Relaxed surfaces of InGaTe2 (P63mc)

Miller indices refer to the conventional cell with roughly a = 4.2 Å, c = 17.9 Å. A slab's termination, or an adsorbate's site, needn't be the most stable one. Unless it was free, the lattice is the bulk crystal's, which may come from another functional.

A (0001) slab (2 Ga, 2 In and 4 Te atoms), relaxed in r2SCAN with the first 4 atoms held:
8
Lattice="4.2092 0 0 -2.1046 3.6452 0 0 0 28.6369" pbc="T T F"
Ga 0 2.43 11.227
Te 2.105 1.215 12.438
Te 0 2.43 16.199
In 2.105 1.215 17.637
Te 2.105 1.215 7.172
In 0 2.43 8.606
Ga 2.105 1.215 20.256
Te 0 2.43 21.466

A (11-20) slab (10 Ga, 10 In and 20 Te atoms), relaxed in r2SCAN:
40
Lattice="7.2905 0 0 0 18.0576 0 0 0 22.7583" pbc="T T F"
Te 5.127 1.831 6.8
Te 2.163 10.86 6.8
Te 4.963 7.151 7.241
Te 2.327 16.18 7.241
In 2.965 3.168 7.662
In 4.325 12.197 7.662
Ga 2.937 5.804 7.883
Ga 4.354 14.833 7.883
In 6.135 3.145 9.098
In 1.155 12.174 9.098
Te 1.244 1.621 9.232
Ga 6.091 5.771 9.207
Te 6.047 10.649 9.232
Ga 1.199 14.8 9.207
Te 1.184 7.103 9.346
Te 6.107 16.132 9.346
Te 4.935 1.836 11.379
In 2.413 3.127 11.379
Ga 2.429 5.784 11.379
Te 4.904 6.883 11.379
Te 2.356 10.865 11.379
In 4.878 12.156 11.379
Ga 4.861 14.813 11.379
Te 2.387 15.912 11.379
Te 1.184 7.103 13.413
Te 6.107 16.132 13.413
Te 1.244 1.621 13.526
Te 6.047 10.649 13.526
Ga 6.091 5.771 13.552
Ga 1.199 14.8 13.552
In 6.135 3.145 13.66
In 1.155 12.174 13.66
Ga 2.937 5.804 14.875
Ga 4.354 14.833 14.875
In 2.965 3.168 15.097
In 4.325 12.197 15.097
Te 4.963 7.151 15.517
Te 2.327 16.18 15.517
Te 5.127 1.831 15.958
Te 2.163 10.86 15.958

A (10-13) slab (16 Ga, 16 In and 32 Te atoms), relaxed in r2SCAN with the first 18 atoms held:
64
Lattice="8.4183 0 0 2.1046 21.1108 0 0 0 26.8122" pbc="T T F"
Ga 4.209 2.45 11.644
Ga 8.418 2.45 11.644
In 4.209 9.193 12.886
In 8.418 9.193 12.886
Te 2.105 2.857 13.311
Te 6.314 2.857 13.311
In 4.209 19.433 13.406
In 8.418 19.433 13.406
Te 2.105 17.574 13.7
Te 6.314 17.574 13.7
Te 2.105 13.098 13.831
Te 6.314 13.098 13.831
Te 4.209 6.703 14.22
Te 8.418 6.703 14.22
Ga 4.209 11.432 14.243
Ga 8.418 11.432 14.243
Ga 2.105 0.562 14.762
Ga 6.314 0.562 14.762
Te 2.105 14.917 6.8
Te 6.314 14.911 6.801
Te 4.469 0.732 7.396
Te 8.154 0.729 7.394
Ga 6.306 3.091 7.837
In 2.101 1.973 7.919
Te 4.208 11.24 7.863
Te 8.421 11.239 7.864
Ga 4.208 13.954 7.976
Ga 8.421 13.953 7.975
Ga 2.106 4.059 9.501
In 2.105 11.136 9.73
In 6.314 11.152 9.725
In 4.252 0.241 10.221
In 8.376 0.243 10.217
Te 4.405 4.756 10.294
Te 8.237 4.768 10.312
Te 4.209 19.524 10.522
Te 8.421 19.463 10.539
Te 4.207 14.835 10.567
Te 8.421 14.833 10.566
Te 2.105 8.609 11.071
Te 6.314 8.628 11.068
Ga 2.106 13.295 11.168
Ga 6.314 13.303 11.172
In 2.104 7.396 15.94
In 6.313 7.143 16.012
Te 4.212 0.916 16.393
Te 8.417 0.99 16.362
In 2.179 17.456 16.496
Ga 2.109 9.939 16.582
In 6.282 17.391 16.601
Te 4.278 11.407 16.968
Te 8.357 11.403 16.968
Ga 6.316 9.548 17.25
Te 4.18 15.724 17.29
Te 8.471 15.8 17.313
Ga 2.154 19.862 17.816
Ga 6.285 19.748 17.875
Te 6.306 5.413 18.188
Te 2.096 6.154 18.441
In 4.582 7.744 18.975
In 8.028 7.741 18.973
Te 4.19 19.998 19.443
Te 8.45 19.966 19.409
In 9.921 17.146 19.773

A (10-17) slab (10 Ga, 10 In and 20 Te atoms), relaxed in r2SCAN with the first 24 atoms held:
40
Lattice="4.2092 0 0 2.1046 31.2599 0 0 0 27.4141" pbc="T T F"
Te 2.105 24.337 11.381
Te 4.209 2.071 11.47
In 4.209 11.026 11.503
Ga 2.105 15.514 11.534
Te 4.209 8.211 11.732
Te 4.209 17.205 11.821
In 4.209 26.16 11.854
Ga 2.105 30.648 11.885
Te 4.209 21.361 13.487
In 2.105 8.05 13.608
Ga 4.209 12.538 13.64
Te 4.209 30.356 13.576
Te 2.105 5.235 13.838
Te 2.105 14.23 13.927
In 2.105 23.184 13.959
Ga 4.209 27.672 13.991
Te 2.105 18.386 15.593
In 4.209 5.074 15.714
Ga 2.105 9.562 15.746
Te 2.105 27.38 15.682
Te 4.209 2.26 15.944
Te 4.209 11.254 16.033
In 4.209 20.208 16.065
Ga 2.105 24.696 16.096
Te 2.105 31.045 7.43
Te 4.209 14.911 7.592
In 2.105 1.312 8.733
In 2.105 14.172 9.163
Te 4.209 27.443 9.243
Te 2.105 11.355 9.645
In 2.105 29.269 9.66
Ga 2.105 3.582 10.338
Te 4.209 24.46 17.742
Ga 4.209 6.737 17.812
In 2.105 2.24 17.855
Te 2.105 8.41 18.132
Ga 4.209 21.832 18.249
Ga 2.105 4.595 19.058
Te 2.105 21.188 19.616
Te 4.209 5.657 20.342
